Relaxed surfaces of Fe2O3 (Pbcn)

Miller indices refer to the conventional cell with roughly a = 7.4 Å, b = 5.1 Å, c = 5.3 Å. A slab's termination, or an adsorbate's site, needn't be the most stable one. Unless it was free, the lattice is the bulk crystal's, which may come from another functional.

A (100) slab (16 Fe and 24 O atoms), relaxed in r2SCAN+U:
40
Lattice="5.0698 0 0 0 5.2414 0 0 0 27.5578" pbc="T T F"
O 3.019 0.678 7.136
O 2.051 3.298 7.136
Fe 3.645 2.425 7.514
Fe 1.425 5.045 7.514
O 0.26 1.262 8.108
O 4.81 3.882 8.108
Fe 3.865 0.099 8.988
Fe 1.205 2.72 8.989
O 3.064 2.107 9.4
O 2.006 4.728 9.4
O 0.535 2.083 10.752
O 4.535 4.704 10.751
Fe 1.276 0.144 11.096
Fe 3.794 2.764 11.096
O 2.772 1.311 11.937
O 2.298 3.931 11.937
Fe 1.284 2.475 12.763
Fe 3.786 5.096 12.763
O 0.535 0.52 13.061
O 4.535 3.141 13.061
O 3.07 0.52 14.497
O 2 3.141 14.497
Fe 3.819 2.475 14.795
Fe 1.251 5.096 14.795
O 0.237 1.311 15.621
O 4.833 3.931 15.62
Fe 3.811 0.143 16.462
Fe 1.259 2.764 16.462
O 3.07 2.083 16.806
O 2 4.704 16.806
O 0.529 2.107 18.158
O 4.541 4.728 18.158
Fe 1.33 0.099 18.569
Fe 3.74 2.719 18.569
O 2.795 1.262 19.45
O 2.275 3.882 19.449
Fe 1.11 2.425 20.044
Fe 3.96 5.045 20.044
O 0.484 0.678 20.422
O 4.586 3.298 20.422

A (211) slab (32 Fe and 48 O atoms), relaxed in r2SCAN+U:
80
Lattice="7.2921 0 0 -0.2426 10.4028 0 0 0 24.4653" pbc="T T F"
O 7.229 2.645 7.216
O 6.502 6.064 7.535
O 1.895 7.674 7.459
O 5.656 0.279 7.576
O 4.486 4.526 7.623
O 2.818 2.212 7.784
Fe 6.385 4.057 8.056
Fe 1.072 1.554 8.159
Fe 4.52 1.464 8.32
Fe 2.839 4.104 8.409
Fe 4.813 6.329 8.428
Fe 0.827 6.516 8.372
Fe 2.616 8.951 8.487
Fe 6.237 9.363 8.503
O 0.893 10.041 8.539
O 4.587 8.296 8.652
O 0.929 4.561 8.89
O 3.044 5.996 9.246
O 5.574 2.669 9.411
O -0.073 7.747 9.613
O 3.686 0.322 9.653
O 5.665 5.349 9.989
O 0.92 1.962 10.108
O 3.032 3.464 10.207
O 2.464 8.439 10.398
O 6.113 10.087 10.37
Fe 1.125 3.941 10.828
Fe 0.715 9.267 10.802
Fe 4.321 9.258 10.817
Fe 6.454 1.605 10.931
Fe 4.815 3.903 10.929
Fe 2.797 1.568 10.953
Fe 2.881 6.602 11.029
Fe 6.52 6.669 11.11
O 1.128 5.826 11.4
O 4.733 7.453 11.429
O 4.557 1.984 11.717
O 6.722 3.523 11.767
O 1.975 0.11 11.956
O 3.792 5.088 12.191
O -0.024 8.249 12.274
O 2.035 2.825 12.509
O 6.745 0.951 12.748
O 4.338 9.815 12.698
O 6.327 5.884 13.036
O 2.639 7.511 13.065
Fe 0.886 6.735 13.436
Fe 4.539 6.669 13.356
Fe 4.848 1.33 13.534
Fe 1.213 1.366 13.512
Fe 6.245 9.434 13.537
Fe 6.739 4.079 13.649
Fe 2.643 9.397 13.637
Fe 3.052 4.07 13.663
O 4.947 3.25 14.096
O 1.303 4.898 14.067
O 0.735 9.874 14.258
O 3.09 0.973 14.358
O 5.395 7.989 14.476
O 0.324 2.613 14.812
O 3.841 5.59 14.852
O 5.728 0.266 15.054
O 0.723 7.342 15.219
O 2.839 8.776 15.575
O 6.473 5.041 15.813
O 2.874 3.296 15.926
Fe 4.822 3.975 15.963
Fe 1.152 4.386 15.978
Fe 6.247 7.008 16.037
Fe 6.782 1.47 16.145
Fe 2.94 6.822 16.093
Fe 0.929 9.233 16.056
Fe 2.938 1.381 16.306
Fe 4.675 9.281 16.41
O 1.191 0.723 16.681
O 6.573 8.811 16.842
O 5.646 2.656 16.889
O 4.558 7.273 16.93
O 1.873 5.664 17.006
O 4.073 0.289 17.25

A (210) slab (32 Fe and 48 O atoms), relaxed in r2SCAN+U:
80
Lattice="5.2414 0 0 0 12.5664 0 0 0 27.1054" pbc="T T F"
O 2.58 2.087 7.256
O 2.547 11.441 7.388
Fe 2.56 0.492 8.188
O 1.638 8.269 8.173
O 4.167 8.766 8.153
Fe 2.723 9.874 8.233
Fe 2.84 3.479 8.42
O 4.678 6.263 8.592
Fe 2.946 6.946 8.572
O 4.712 3.332 8.95
O 2.063 5.231 8.899
Fe 0.173 8.038 9.313
O 3.972 0.421 9.56
O 1.26 0.011 9.725
Fe 0.134 1.813 9.844
O 2.007 2.496 9.797
Fe 0.173 4.999 9.759
O 3.221 10.544 10.08
Fe 5.064 11.317 10.082
O 0.661 9.66 10.449
O 3.037 7.578 10.46
O 0.539 6.773 10.934
Fe 2.682 12.334 11.107
O 3.909 4.686 11.169
Fe 2.449 5.971 11.341
Fe 2.481 9.227 11.304
Fe 2.724 2.972 11.503
O 1.299 4.343 11.471
O 4.679 2.189 11.612
O 4.74 11.891 11.945
O 2.049 1.261 12.197
O 2.08 11.048 12.497
O 3.957 8.975 12.595
Fe 5.075 4.043 12.684
Fe 5.086 7.262 12.662
Fe 0.16 0.962 12.943
O 1.305 8.579 12.89
Fe 0.169 10.244 12.861
O 3.144 6.485 13.089
O 3.11 3.55 13.464
O 0.49 5.661 13.642
O 0.523 2.726 14.016
O 3.926 0.631 14.216
Fe 2.781 8.249 14.163
Fe 2.79 11.533 14.245
Fe 2.465 1.948 14.443
Fe 2.454 5.168 14.421
O 1.336 0.236 14.51
O 4.701 10.729 14.609
O 4.67 7.95 14.908
O 2.119 9.886 15.16
O 2.058 7.021 15.494
O 3.92 4.868 15.635
Fe 0.103 6.239 15.602
Fe 5.07 3.239 15.764
Fe 5.102 12.55 15.801
O 1.288 4.525 15.936
Fe 0.062 9.443 15.998
O 3.159 2.437 16.171
O 0.416 1.633 16.645
O 3.281 12.118 16.656
Fe 2.444 10.46 17.023
O 0.601 11.233 17.026
Fe 2.794 4.211 17.346
O 4.628 6.715 17.309
Fe 2.755 7.398 17.262
O 3.88 9.2 17.38
O 1.351 8.79 17.546
Fe 2.793 1.173 17.793
O 4.684 3.98 18.206
O 2.091 5.878 18.155
Fe 0.325 2.265 18.534
O 2.057 2.948 18.514
Fe 0.22 5.732 18.686
O 4.258 0.942 18.932
Fe 5.181 8.719 18.917
Fe 0.102 11.903 18.873
O 1.546 0.445 18.952
O 5.168 10.336 19.717
O 5.201 7.124 19.849

A (001) slab (16 Fe and 24 O atoms), relaxed in r2SCAN+U:
40
Lattice="5.0698 0 0 0 7.423 0 0 0 24.6228" pbc="T T F"
O 2.614 3.37 7.037
O 3.046 6.388 7.864
O 0.436 4.925 7.975
Fe 3.649 4.51 8.086
Fe 1.262 3.065 8.264
Fe 3.654 0.795 8.44
Fe 1.32 6.403 8.694
O 4.519 2.506 8.769
O 1.874 1.144 8.866
O 4.866 7.363 9.638
O 2.366 3.83 9.661
O 2.039 6.302 10.546
O 4.611 4.864 10.668
Fe 1.307 0.878 10.845
Fe 3.857 2.988 10.784
Fe 1.345 4.561 11.24
Fe 3.891 6.548 11.151
O 3.161 1.192 11.381
O 0.604 2.593 11.482
O 0.28 0.007 12.288
O 2.815 3.719 12.335
O 3.139 6.305 13.141
O 0.626 4.903 13.242
Fe 3.879 0.85 13.383
Fe 1.356 2.837 13.471
Fe 3.842 4.589 13.778
Fe 1.322 6.699 13.838
O 2.076 1.152 13.955
O 4.574 2.59 14.077
O 4.901 0.118 14.962
O 2.331 3.651 14.985
O 4.409 4.855 15.756
Fe 3.854 2.692 15.929
O 1.984 6.217 15.854
Fe 1.119 4.506 16.183
Fe 3.797 6.777 16.359
Fe 1.114 0.798 16.537
O 2.971 1.214 16.648
O 0.511 2.677 16.758
O 0.079 7.081 17.586
